Relaxed point defects in SnMg2O4 (Fd-3m)

Each is one defect in a periodic cell, named by the atoms that it adds and removes. Nearby atoms may have rearranged, and its site needn't be the most stable one. Unless it was free, the lattice is the bulk crystal's, which may come from another functional.

O in place of one Sn atom (Mg24O49Sn11, charge +3, atomic moments summing to 0.9 μB), loosely relaxed in r2SCAN:
84
Lattice="-8.5721 -4.286 4.286 -4.286 4.286 8.5721 -4.286 8.5721 -4.286" pbc="T T T"
Mg -4.319 6.153 -2.122
O -6.325 6.496 -2.083
O -4.328 6.538 -0.122
O -6.338 8.506 -0.072
Mg -8.412 4.266 0.002
Mg -6.404 6.424 -0.006
O -4.224 2.022 0.142
Mg -2.207 2.115 0.071
O -6.437 4.362 0.076
O -10.687 4.476 0.068
O -8.499 6.344 0.086
O -11.736 4.106 0.625
Sn -7.53 1.065 1.123
Sn -7.53 9.628 1.08
O -12.311 6.163 1.347
O -11.047 6.5 1.528
O -8.569 4.386 2.035
O -6.442 6.35 2.049
O -4.343 0.038 2.142
O -2.21 2.003 2.117
O -10.844 2.056 2.056
Mg -8.429 6.415 2.137
Mg -2.386 -0.042 2.203
Mg -4.328 2.134 2.189
O -6.401 2.246 2.22
O -4.349 4.218 2.214
Mg -6.409 4.286 2.157
O -8.703 8.444 2.183
O -8.656 -0.109 2.256
Sn -9.711 3.251 3.182
Sn -5.457 -1.102 3.322
Sn -5.331 7.423 3.259
O -10.66 -0.092 4.246
O -6.362 4.271 4.219
O -8.72 6.42 4.173
O -10.703 8.453 4.191
Mg -8.611 0.163 4.298
Mg -6.459 2.216 4.292
O -4.368 2.218 4.251
Mg -4.285 4.272 4.294
O -10.88 4.394 4.292
Mg -8.617 8.465 4.275
O -8.566 -1.982 4.419
O -6.548 0.166 4.365
O -8.553 2.175 4.357
O -12.804 6.331 4.354
Mg -10.756 6.422 4.446
O -6.539 8.482 4.391
O -8.535 10.548 4.372
Mg -12.897 4.276 4.497
Sn -11.795 1.079 5.363
Sn -7.518 5.359 5.38
Sn -11.806 9.632 5.368
O -8.527 0.128 6.374
Mg -6.467 0.178 6.426
Mg -8.612 2.202 6.449
O -6.527 2.17 6.381
O -4.172 4.338 6.432
O -10.84 6.344 6.435
O -8.508 8.477 6.358
O -10.684 2.243 6.501
Mg -10.739 4.285 6.485
O -8.68 4.267 6.54
O -12.815 4.364 6.46
Mg -12.891 6.426 6.485
O -12.951 8.5 6.542
Mg -6.432 8.474 6.47
O -6.328 6.416 6.579
O -14.974 6.481 6.559
Sn -9.633 -1.089 7.474
Sn -5.35 3.227 7.557
Sn -9.642 7.417 7.565
O -8.652 2.215 8.536
O -10.69 4.212 8.549
O -10.776 0.055 8.601
Mg -10.714 2.138 8.583
Mg -8.617 4.268 8.625
Mg -15.006 6.158 8.573
O -12.998 6.511 8.567
O -12.759 2.03 8.675
O -6.453 4.337 8.757
Mg -10.702 -0.038 10.565
O -10.805 2.01 10.714
Mg -12.843 2.107 10.683

O in place of one Sn atom (Mg24O49Sn11, charge +1, atomic moments summing to 0.9 μB), loosely relaxed in r2SCAN:
84
Lattice="-8.5721 -4.286 4.286 -4.286 4.286 8.5721 -4.286 8.5721 -4.286" pbc="T T T"
Mg -4.289 6.175 -2.148
O -6.317 6.502 -2.094
O -10.686 4.1 -0.136
O -4.341 6.525 -0.124
O -6.346 8.49 -0.095
Mg -8.547 4.258 0.023
Mg -6.434 6.408 -0.02
O -4.216 2.043 0.123
Mg -2.133 2.126 0.091
O -6.49 4.351 0.057
O -8.512 6.338 0.052
O -11.858 4.14 0.559
Sn -7.512 1.042 1.127
Sn -7.542 9.62 1.052
O -12.279 6.189 1.534
O -10.968 6.644 1.946
O -6.501 6.365 2.042
O -4.349 0.036 2.145
O -10.815 1.994 2.088
O -2.244 2.009 2.121
Mg -6.447 4.294 2.143
O -8.551 4.372 2.051
Mg -8.562 6.403 2.093
Mg -2.392 -0.037 2.191
Mg -4.335 2.144 2.175
O -6.398 2.251 2.214
O -4.372 4.24 2.2
O -8.696 8.445 2.172
O -8.632 -0.12 2.278
Sn -9.723 3.245 3.166
Sn -5.495 -1.109 3.315
Sn -5.356 7.423 3.254
O -4.372 2.221 4.226
O -6.363 4.28 4.208
O -8.713 6.43 4.17
O -10.704 8.471 4.223
O -10.654 -0.084 4.257
Mg -8.584 0.134 4.344
Mg -6.447 2.226 4.312
Mg -4.267 4.277 4.286
O -10.884 4.366 4.304
Mg -10.798 6.418 4.299
Mg -8.614 8.476 4.27
O -6.519 0.198 4.369
O -8.548 2.181 4.355
O -12.834 6.31 4.376
O -6.529 8.517 4.397
O -8.532 10.499 4.374
O -8.467 -1.896 4.491
Mg -12.905 4.268 4.485
Sn -11.786 1.085 5.368
Sn -7.508 5.375 5.378
Sn -11.821 9.642 5.37
Mg -6.486 0.133 6.435
O -8.546 0.215 6.405
O -6.478 2.185 6.419
O -12.816 4.337 6.441
O -4.193 4.337 6.36
O -10.831 6.34 6.368
O -8.508 8.485 6.371
Mg -8.582 2.23 6.456
O -10.684 2.259 6.498
Mg -10.736 4.296 6.462
O -8.672 4.28 6.532
O -14.963 6.42 6.517
Mg -12.887 6.416 6.467
O -12.945 8.491 6.533
Mg -6.415 8.485 6.476
O -6.317 6.428 6.581
Sn -9.591 -1.108 7.427
Sn -9.674 7.409 7.55
Sn -5.273 3.261 7.601
O -8.647 2.242 8.538
O -10.672 4.219 8.529
O -12.952 6.463 8.547
O -10.746 0.027 8.597
Mg -10.708 2.124 8.579
Mg -8.605 4.285 8.618
Mg -15.002 6.26 8.582
O -12.77 2.045 8.676
O -6.455 4.347 8.754
Mg -10.725 -0.048 10.632
O -10.795 2.027 10.659
Mg -12.815 2.092 10.743

O in place of one Sn atom (Mg24O49Sn11, charge -1, atomic moments summing to 0.9 μB), loosely relaxed in r2SCAN:
84
Lattice="-8.5721 -4.286 4.286 -4.286 4.286 8.5721 -4.286 8.5721 -4.286" pbc="T T T"
Mg -4.273 6.381 -2.156
O -6.332 6.528 -2.076
O -10.534 4.081 -0.186
O -4.35 6.529 -0.088
O -6.333 8.518 -0.097
Mg -2.117 2.133 0.013
Mg -8.553 4.302 0.012
Mg -6.421 6.444 -0.004
O -4.215 2.065 0.078
O -6.472 4.368 0.057
O -8.472 6.367 0.058
Sn -7.494 9.644 1.038
Sn -7.483 1.072 1.074
O -12.042 4.955 1.425
O -4.275 0.035 2.11
Mg -2.221 0.004 2.138
O -10.794 2.066 2.068
Mg -4.299 2.137 2.146
O -2.233 2.053 2.083
Mg -6.419 4.301 2.136
O -8.471 4.359 2.064
Mg -8.609 6.424 2.128
O -6.491 6.374 2.064
O -8.635 -0.061 2.194
Mg -10.7 -0.013 2.153
O -6.353 2.233 2.2
O -12.912 4.239 2.194
O -4.352 4.232 2.195
O -8.62 8.524 2.196
O -10.567 6.609 2.316
Sn -9.68 3.266 3.166
Sn -5.358 7.494 3.225
Sn -5.43 -1.119 3.277
O -8.732 -1.984 4.148
O -10.675 -0.048 4.219
O -4.354 2.222 4.201
O -6.348 4.229 4.203
O -8.619 6.501 4.228
O -10.646 8.542 4.244
Mg -8.57 -0.007 4.297
O -6.505 0.124 4.35
O -8.528 2.118 4.324
Mg -6.436 2.168 4.286
Mg -12.845 4.307 4.33
Mg -4.267 4.284 4.266
Mg -10.718 6.439 4.262
Mg -8.577 8.565 4.272
O -10.798 4.357 4.363
O -12.791 6.356 4.367
O -6.496 8.632 4.361
O -8.497 10.637 4.364
Sn -11.789 1.103 5.348
Sn -7.497 5.353 5.353
Sn -11.782 9.681 5.366
O -4.209 4.336 6.322
Mg -6.447 0 6.421
O -8.512 0.131 6.36
O -6.48 2.12 6.373
Mg -8.566 2.174 6.417
Mg -10.711 4.296 6.427
O -12.791 4.355 6.38
Mg -12.854 6.444 6.43
O -10.782 6.365 6.355
O -8.497 8.626 6.361
O -10.653 2.232 6.499
O -8.644 4.231 6.503
O -14.92 6.48 6.473
O -6.368 6.491 6.488
O -12.913 8.518 6.497
Sn -9.587 -1.11 7.436
Sn -5.319 3.253 7.537
Sn -9.634 7.489 7.498
O -8.646 2.225 8.5
O -10.646 4.222 8.493
O -12.899 6.489 8.493
O -10.75 0.041 8.59
O -12.781 2.069 8.643
Mg -10.708 2.133 8.561
Mg -8.585 4.281 8.584
Mg -14.998 6.399 8.566
O -6.516 4.34 8.662
O -10.778 2.061 10.613
Mg -10.723 -0.002 10.678
Mg -12.84 2.118 10.753

O in place of one Sn atom (Mg24O49Sn11, charge -3, atomic moments summing to 0.9 μB), loosely relaxed in r2SCAN:
84
Lattice="-8.5721 -4.286 4.286 -4.286 4.286 8.5721 -4.286 8.5721 -4.286" pbc="T T T"
Mg -4.279 6.358 -2.138
O -6.334 6.518 -2.066
O -10.512 4.078 -0.203
O -6.332 8.506 -0.089
Mg -2.061 2.136 0.006
Mg -8.614 4.305 -0.012
Mg -6.431 6.443 -0.003
O -4.372 6.489 -0.033
O -4.209 2.063 0.082
O -6.486 4.366 0.056
O -8.462 6.388 0.05
Sn -7.494 9.663 1.013
Sn -7.481 1.085 1.072
O -11.638 4.6 1.807
O -8.467 4.383 2.048
O -8.643 -0.054 2.141
O -4.267 0.017 2.132
Mg -2.139 0.006 2.138
O -10.817 1.97 2.054
Mg -4.292 2.124 2.149
O -2.237 2.052 2.098
Mg -6.44 4.302 2.131
Mg -8.634 6.446 2.118
O -6.499 6.381 2.07
O -6.337 2.24 2.184
O -4.363 4.224 2.207
O -8.61 8.558 2.18
O -12.902 4.086 2.346
O -10.535 6.663 2.326
Sn -9.859 3.393 3.022
Sn -5.365 7.494 3.241
Sn -5.468 -1.13 3.298
O -8.749 -1.922 4.112
O -10.718 -0.05 4.213
O -8.62 2.207 4.24
O -4.373 2.227 4.19
O -6.34 4.237 4.189
Mg -10.724 6.447 4.23
O -8.618 6.506 4.226
O -10.643 8.567 4.231
Mg -8.605 -0.008 4.25
O -6.521 0.171 4.325
Mg -6.493 2.197 4.256
Mg -4.256 4.28 4.266
Mg -8.584 8.568 4.252
O -6.512 8.643 4.343
Mg -12.851 4.288 4.357
O -10.809 4.37 4.45
O -12.796 6.359 4.369
O -8.523 10.623 4.357
Sn -7.515 5.329 5.333
Sn -11.779 9.701 5.346
Sn -11.781 1.089 5.382
O -8.524 0.175 6.336
O -4.205 4.336 6.298
Mg -6.446 0.001 6.402
Mg -8.588 2.202 6.361
O -6.49 2.154 6.356
O -12.794 4.355 6.4
O -10.777 6.371 6.356
O -14.91 6.463 6.443
Mg -12.855 6.46 6.426
Mg -6.421 8.535 6.424
O -8.519 8.608 6.351
O -10.662 2.238 6.523
O -8.647 4.241 6.524
Mg -10.712 4.306 6.451
O -6.393 6.476 6.457
O -12.876 8.525 6.459
Mg -14.99 8.566 6.457
Sn -9.555 -1.106 7.407
Sn -5.301 3.272 7.527
Sn -9.639 7.484 7.513
O -8.639 2.239 8.479
O -10.629 4.224 8.503
O -12.87 6.479 8.472
O -10.73 0.028 8.58
O -12.776 2.066 8.638
Mg -10.697 2.126 8.566
Mg -8.573 4.28 8.603
Mg -15.004 6.462 8.558
O -6.516 4.33 8.666
O -10.768 2.067 10.589
Mg -12.841 2.127 10.799

Mg in place of one O atom (Mg25O47Sn12, charge +2), loosely relaxed in r2SCAN:
84
Lattice="-8.5721 -4.286 4.286 -4.286 4.286 8.5721 -4.286 8.5721 -4.286" pbc="T T T"
Mg -4.334 6.437 -2.162
O -6.444 6.457 -2.025
O -4.326 6.499 -0.116
Mg -2.238 2.141 -0.036
Mg -8.444 4.095 -0.043
Mg -6.35 6.375 0.006
O -4.257 2.049 0.095
O -10.573 4.343 0.143
O -6.465 4.332 0.089
O -6.453 8.484 0.06
O -8.522 6.408 0.417
Sn -7.473 1.043 1.101
Sn -7.479 9.853 1.055
Sn -12.058 5.528 1.211
Mg -9.638 5.461 1.749
O -10.85 1.983 2.024
O -4.251 0.029 2.134
O -2.219 2.061 2.101
O -8.458 4.046 2.085
O -6.155 6.32 2.087
O -8.694 -0.071 2.178
Mg -2.225 -0.026 2.176
Mg -4.29 2.127 2.157
O -6.34 2.165 2.237
O -13.098 4.16 2.215
Mg -6.38 4.238 2.156
O -4.321 4.177 2.232
O -8.726 8.795 2.202
Mg -7.812 7.154 2.252
Sn -9.706 2.996 3.245
Sn -5.341 -1.086 3.336
O -8.748 6.464 3.864
O -8.821 -2.084 4.13
O -10.715 -0.065 4.175
O -4.403 2.275 4.196
O -6.38 4.24 4.187
Mg -12.889 4.282 4.244
O -10.751 4.396 4.189
O -10.714 8.49 4.16
O -6.59 8.531 4.172
Mg -8.63 -0.047 4.278
Mg -6.457 2.167 4.287
Mg -4.289 4.312 4.3
O -12.804 6.367 4.336
Mg -8.687 8.699 4.281
O -6.53 0.039 4.424
O -8.509 1.992 4.393
Mg -10.771 6.47 4.383
O -8.543 10.705 4.359
Sn -7.6 5.377 5.216
Sn -11.831 9.647 5.342
Sn -11.825 1.056 5.359
O -12.724 4.398 6.288
O -8.565 8.613 6.285
O -8.522 0.063 6.361
Mg -6.482 0.229 6.436
Mg -8.621 2.172 6.42
O -6.562 2.199 6.355
Mg -10.709 4.296 6.398
O -8.693 4.266 6.421
O -4.201 4.36 6.382
Mg -12.868 6.427 6.413
O -10.77 6.376 6.351
O -6.477 6.486 6.396
Mg -6.489 8.523 6.366
O -10.688 2.223 6.48
O -12.909 8.513 6.54
Mg -14.995 8.638 6.542
O -14.903 6.587 6.551
Sn -9.681 -1.04 7.508
Sn -13.692 3.27 7.549
Sn -5.4 3.292 7.514
Sn -9.621 7.485 7.505
O -8.657 2.215 8.478
O -10.671 4.2 8.479
O -12.935 6.389 8.476
Mg -10.684 2.134 8.612
Mg -8.609 4.281 8.567
Mg -15.031 6.475 8.586
O -10.773 0.068 8.705
O -12.709 2.063 8.711
O -6.574 4.363 8.665
Mg -12.889 2.136 10.723
O -10.743 2.097 10.723

Mg in place of one O atom (Mg25O47Sn12, charge +4), loosely relaxed in r2SCAN:
84
Lattice="-8.5721 -4.286 4.286 -4.286 4.286 8.5721 -4.286 8.5721 -4.286" pbc="T T T"
Mg -4.309 6.438 -2.091
O -6.354 6.532 -2.069
O -4.339 6.58 -0.071
O -6.328 8.542 -0.058
Mg -2.236 2.34 -0.036
O -10.744 4.337 0.033
Mg -8.53 4.336 0.002
Mg -6.396 6.462 0.011
O -4.21 2.077 0.084
O -6.486 4.404 0.117
O -8.504 6.387 0.166
Sn -7.471 1.132 1.036
Sn -7.479 9.654 1.08
O -2.209 2.057 2.04
Mg -10.847 4.441 2.005
Mg -10.714 0.1 2.14
O -4.226 0.061 2.088
O -10.745 2.308 2.107
O -12.82 4.338 2.11
O -8.737 4.44 2.131
O -6.384 6.385 2.099
Mg -2.192 0.015 2.201
O -8.657 0.077 2.197
Mg -4.275 2.15 2.158
O -6.378 2.266 2.221
O -4.33 4.217 2.211
Mg -6.366 4.316 2.16
Mg -8.31 6.519 2.195
O -8.67 8.535 2.235
Sn -5.355 -1.126 3.213
Sn -5.292 7.568 3.244
Sn -9.421 3.046 3.434
O -8.779 -1.911 4.076
O -10.723 4.442 4.112
O -10.658 0.079 4.198
Mg -6.365 2.084 4.229
O -6.377 4.219 4.238
O -8.671 6.535 4.183
O -10.62 8.535 4.185
Mg -8.54 -0.022 4.315
O -4.348 2.252 4.28
Mg -12.851 4.337 4.322
Mg -4.268 4.316 4.25
Mg -8.54 8.594 4.315
O -6.488 8.699 4.346
O -6.462 -0.022 4.397
O -12.688 6.388 4.351
O -8.488 10.786 4.367
Sn -8.401 -3.734 4.454
O -8.357 1.938 4.498
Mg -10.66 6.518 4.544
Sn -11.82 1.133 5.384
Sn -7.5 5.402 5.356
Sn -11.775 9.654 5.377
O -6.629 1.976 6.226
O -8.458 -0.021 6.394
Mg -6.443 0.064 6.413
O -12.737 4.404 6.369
O -8.508 8.699 6.366
Mg -8.627 2.083 6.491
O -10.635 2.267 6.477
O -8.618 4.219 6.479
Mg -10.694 4.316 6.495
O -10.755 6.385 6.471
O -14.924 6.531 6.501
Mg -12.844 6.462 6.458
O -6.4 6.591 6.456
O -12.912 8.541 6.527
O -4.245 4.348 6.628
Sn -5.505 2.943 7.353
Sn -9.642 -1.126 7.501
Sn -9.609 7.568 7.563
O -8.575 2.252 8.507
O -10.643 4.217 8.527
Mg -14.946 6.437 8.545
O -12.925 6.579 8.514
O -10.768 0.061 8.63
O -12.772 2.077 8.645
Mg -10.696 2.149 8.582
Mg -8.604 4.316 8.588
O -6.229 4.348 8.613
O -10.815 2.057 10.646
Mg -12.892 2.339 10.619
Mg -10.654 0.015 10.666

Mg in place of one O atom (Mg25O47Sn12, charge -2), loosely relaxed in r2SCAN:
84
Lattice="-8.5721 -4.286 4.286 -4.286 4.286 8.5721 -4.286 8.5721 -4.286" pbc="T T T"
Mg -4.376 6.401 -2.161
Mg -6.453 8.514 -2.172
O -6.462 6.501 -2.013
O -10.751 4.151 -0.057
O -4.379 6.485 -0.082
O -6.306 8.49 -0.119
O -4.266 2.063 0.048
Mg -2.152 2.111 0.042
Mg -8.661 4.312 0.031
Mg -6.468 6.45 0
O -6.533 4.375 0.107
O -8.557 6.38 0.194
Sn -7.304 9.809 0.907
Sn -7.542 1.066 1.077
Sn -11.74 5.43 1.186
O -2.421 1.899 2.041
O -4.267 0.04 2.05
O -10.827 2.031 2.077
Mg -4.381 2.084 2.104
O -12.993 4.113 2.119
Mg -6.459 4.324 2.139
O -8.559 4.425 2.102
O -6.489 6.362 2.071
O -8.351 8.648 2.077
O -8.668 -0.048 2.235
O -6.406 2.261 2.164
O -4.348 4.223 2.21
Mg -8.531 6.534 2.241
Sn -5.311 -1.149 3.185
Sn -9.652 3.174 3.16
Mg -11.99 7.518 3.202
O -10.131 7.521 3.226
Sn -5.385 7.519 3.216
O -8.704 -2.074 4.226
O -10.663 -0.054 4.199
O -6.391 0.135 4.208
Mg -6.445 2.193 4.205
O -4.36 2.252 4.167
O -6.342 4.201 4.176
Mg -12.843 4.314 4.201
Mg -8.53 8.469 4.204
Mg -8.505 -0.019 4.292
O -8.484 2.104 4.318
O -10.755 4.233 4.4
Mg -4.362 4.319 4.354
O -12.639 6.286 4.423
O -8.392 6.361 4.353
O -6.499 8.645 4.38
O -8.555 10.514 4.354
Mg -10.367 6.141 4.564
Sn -11.788 1.106 5.342
Sn -11.758 9.545 5.291
Sn -7.351 5.21 5.517
Mg -6.028 0.325 6.137
O -8.08 0.239 6.204
O -6.398 2.26 6.306
O -8.558 8.607 6.314
O -12.802 4.344 6.37
O -4.28 4.392 6.408
Mg -12.843 6.51 6.404
Mg -6.455 8.552 6.432
Mg -8.515 2.139 6.477
O -10.659 2.203 6.538
Mg -10.768 4.217 6.511
O -8.677 4.182 6.528
O -10.762 6.314 6.467
O -14.879 6.544 6.521
Mg -15.021 8.6 6.507
O -6.347 6.505 6.573
O -12.988 8.584 6.61
Sn -10.273 -0.696 7.142
Sn -9.671 7.547 7.542
Sn -5.301 3.249 7.614
O -8.736 2.235 8.543
O -10.698 4.195 8.54
O -12.95 6.508 8.531
Mg -8.612 4.24 8.593
O -6.569 4.34 8.616
Mg -15.035 6.422 8.572
O -12.861 2.107 8.685
Mg -10.748 2.121 8.651
O -10.993 0.107 8.84
O -10.851 2.089 10.694
Mg -12.872 2.156 10.791

Mg in place of one O atom (Mg25O47Sn12, charge +3, atomic moments summing to 0.7 μB), loosely relaxed in r2SCAN:
84
Lattice="-8.5721 -4.286 4.286 -4.286 4.286 8.5721 -4.286 8.5721 -4.286" pbc="T T T"
Mg -4.341 6.401 -2.166
O -6.433 6.46 -2.002
O -4.273 6.522 -0.121
Mg -2.234 2.138 -0.018
Mg -8.512 4.157 0.017
Mg -6.298 6.358 0.014
O -4.252 2.041 0.106
O -10.634 4.238 0.057
O -6.487 4.348 0.091
O -6.472 8.454 0.095
O -8.665 6.356 0.539
Sn -12.052 5.281 1.004
Sn -7.484 9.889 1.02
Sn -7.487 1.059 1.108
O -10.88 1.939 1.981
O -2.226 2.041 2.118
O -8.456 3.981 2.064
Mg -6.39 4.235 2.147
O -6.162 6.319 2.075
O -8.697 -0.06 2.195
O -4.255 0.003 2.172
Mg -2.239 -0.036 2.194
Mg -4.297 2.123 2.161
O -6.335 2.164 2.238
O -13.094 4.152 2.216
O -4.325 4.183 2.217
Mg -9.586 5.472 2.232
Mg -7.787 7.237 2.159
O -8.729 8.86 2.2
Sn -9.705 2.912 3.186
Sn -5.353 -1.112 3.374
O -10.69 4.551 3.815
O -8.741 6.509 3.825
O -8.785 -2.085 4.143
O -10.699 -0.072 4.184
O -4.423 2.303 4.183
Mg -12.861 4.308 4.228
O -6.39 4.255 4.175
O -10.712 8.522 4.167
O -6.58 8.527 4.151
Mg -8.612 -0.053 4.296
Mg -6.469 2.175 4.273
Mg -4.297 4.328 4.281
O -12.778 6.377 4.328
Mg -8.68 8.707 4.268
O -6.536 0.033 4.447
O -8.524 1.984 4.404
O -8.556 10.72 4.357
Mg -10.779 6.552 4.476
Sn -7.59 5.394 5.213
Sn -11.806 1.053 5.367
Sn -11.838 9.667 5.362
O -6.597 2.227 6.327
O -12.689 4.4 6.265
O -8.574 8.582 6.281
O -8.498 0.048 6.366
Mg -6.473 0.283 6.443
Mg -8.635 2.184 6.419
O -8.717 4.291 6.395
O -4.204 4.365 6.382
Mg -12.863 6.442 6.43
O -10.771 6.366 6.393
O -6.459 6.477 6.409
Mg -6.492 8.497 6.363
O -10.686 2.258 6.466
Mg -10.709 4.321 6.523
O -14.887 6.579 6.52
Mg -14.989 8.617 6.482
O -12.911 8.53 6.558
Sn -9.671 -1.052 7.494
Sn -13.684 3.267 7.519
Sn -5.417 3.278 7.485
Sn -9.626 7.493 7.541
O -8.652 2.227 8.477
O -10.66 4.197 8.527
Mg -15.03 6.395 8.54
O -12.944 6.396 8.474
Mg -10.677 2.135 8.627
Mg -8.599 4.28 8.6
O -10.77 0.067 8.679
O -12.702 2.074 8.698
O -6.551 4.361 8.673
Mg -12.881 2.148 10.705
O -10.749 2.078 10.742

Sn in place of one O atom (Mg24O47Sn13, charge +2), loosely relaxed in r2SCAN:
84
Lattice="-8.5721 -4.286 4.286 -4.286 4.286 8.5721 -4.286 8.5721 -4.286" pbc="T T T"
Mg -4.348 6.404 -2.067
O -6.437 6.47 -1.996
O -10.598 4.092 -0.281
Mg -2.181 2.153 -0.014
Mg -8.591 4.299 -0.024
Mg -6.404 6.437 0.033
O -4.327 6.503 -0.032
O -6.388 8.491 -0.025
O -4.22 2.065 0.099
O -6.534 4.392 0.138
O -8.557 6.397 0.229
Sn -12.285 4.749 0.583
Sn -7.492 9.715 1.027
Sn -7.474 1.053 1.075
O -10.826 2.059 2.031
Mg -10.708 -0.006 2.147
O -4.271 0.046 2.09
O -2.231 2.039 2.088
O -8.724 4.493 2.118
O -6.336 6.381 2.106
O -8.63 -0.068 2.209
Mg -2.242 -0.041 2.196
Mg -4.298 2.136 2.157
O -6.398 2.25 2.21
O -4.355 4.197 2.208
Mg -6.395 4.312 2.164
Sn -10.59 5.8 2.217
O -13.141 4.089 2.265
Mg -8.19 6.747 2.273
O -8.615 8.679 2.281
Sn -5.383 -1.122 3.235
Sn -9.648 3.069 3.215
Sn -5.238 7.571 3.236
O -8.744 -2.144 4.112
O -10.731 4.507 4.131
O -10.646 -0.067 4.226
Mg -6.453 2.121 4.236
O -4.401 2.236 4.213
O -6.394 4.221 4.205
O -10.578 8.663 4.24
Mg -8.555 -0.102 4.301
Mg -12.876 4.307 4.262
Mg -4.287 4.291 4.259
O -12.638 6.399 4.307
O -8.577 6.619 4.276
Mg -8.524 8.701 4.337
O -6.466 8.666 4.331
O -6.489 0.014 4.403
O -8.503 2.003 4.352
O -8.495 10.885 4.364
Mg -10.59 6.717 4.647
Sn -11.781 1.053 5.382
Sn -7.492 5.377 5.363
Sn -11.827 9.706 5.362
O -6.593 2.07 6.263
O -12.716 4.393 6.321
O -8.452 0.014 6.365
Mg -8.618 2.121 6.403
O -4.228 4.331 6.377
Mg -12.824 6.44 6.448
O -14.853 6.475 6.422
O -8.523 8.667 6.39
Mg -6.391 0.125 6.464
O -10.645 2.252 6.456
O -8.648 4.221 6.464
Mg -10.69 4.313 6.463
O -10.75 6.382 6.512
O -6.371 6.518 6.484
O -12.885 8.494 6.472
Sn -5.481 3.177 7.37
Sn -9.619 -1.122 7.471
Sn -9.621 7.568 7.613
O -8.639 2.234 8.455
O -10.647 4.197 8.502
Mg -14.925 6.405 8.509
O -12.888 6.5 8.524
O -10.764 0.046 8.582
O -12.754 2.066 8.636
Mg -10.696 2.135 8.558
Mg -8.594 4.29 8.569
O -6.468 4.332 8.628
Mg -10.663 -0.039 10.616
O -10.767 2.04 10.624
Mg -12.869 2.152 10.674

Sn in place of one O atom (Mg24O47Sn13, charge +4), loosely relaxed in r2SCAN:
84
Lattice="-8.5721 -4.286 4.286 -4.286 4.286 8.5721 -4.286 8.5721 -4.286" pbc="T T T"
Mg -4.272 6.427 -2.069
Mg -6.505 8.58 -2.051
O -6.324 6.555 -2.045
O -4.308 6.574 -0.057
Mg -2.21 2.266 -0.028
Mg -8.5 4.331 0.015
Mg -6.367 6.46 0.024
O -6.313 8.551 -0.031
O -4.198 2.052 0.093
O -10.7 4.357 0.141
O -6.467 4.411 0.129
O -8.485 6.401 0.175
Sn -7.474 1.093 1.055
Sn -7.457 9.701 1.085
O -10.815 2.075 2.041
O -4.228 0.04 2.088
O -2.208 2.023 2.061
O -8.733 4.447 2.128
Sn -10.782 5.44 2.067
O -6.358 6.381 2.104
O -8.656 0 2.184
Mg -4.279 2.134 2.161
O -6.37 2.259 2.195
O -4.325 4.197 2.214
Mg -6.354 4.312 2.17
O -12.713 4.358 2.157
Mg -8.257 6.637 2.205
O -8.66 8.613 2.245
Sn -5.363 -1.131 3.221
Sn -9.602 3.005 3.256
Sn -5.264 7.554 3.259
O -8.737 -2.032 4.119
O -10.726 4.451 4.122
O -10.672 0 4.199
Mg -6.435 2.081 4.188
O -6.365 4.206 4.24
Mg -4.269 4.298 4.25
O -8.66 6.559 4.194
O -10.611 8.611 4.195
Mg -8.567 -0.059 4.288
O -4.372 2.243 4.28
Mg -8.541 8.624 4.315
O -6.498 8.678 4.321
O -8.512 10.909 4.341
Sn -8.411 -3.911 4.448
O -6.496 -0.009 4.355
O -8.469 1.977 4.386
Mg -12.839 4.332 4.353
O -12.683 6.401 4.37
Mg -10.65 6.632 4.596
Sn -7.52 5.377 5.336
Sn -11.802 1.093 5.381
Sn -11.771 9.701 5.396
O -6.692 1.922 6.166
O -8.501 -0.008 6.359
Mg -6.468 -0.009 6.389
Mg -8.668 2.083 6.421
O -12.727 4.411 6.387
Mg -14.907 8.582 6.353
Mg -6.444 8.585 6.41
O -8.534 8.678 6.357
O -10.661 2.26 6.484
O -8.618 4.208 6.489
Mg -10.686 4.313 6.504
O -10.752 6.381 6.497
Mg -12.831 6.462 6.487
O -6.396 6.531 6.459
O -14.9 6.555 6.531
O -12.886 8.552 6.543
O -4.242 4.301 6.601
Sn -5.577 2.925 7.265
Sn -9.634 -1.131 7.491
Sn -9.596 7.553 7.59
O -8.579 2.242 8.484
O -10.641 4.198 8.531
O -12.911 6.573 8.546
O -10.767 0.039 8.626
Mg -10.693 2.134 8.577
Mg -8.603 4.296 8.585
O -6.252 4.296 8.606
Mg -14.924 6.427 8.583
O -12.762 2.052 8.657
O -10.793 2.025 10.648
Mg -12.882 2.265 10.646
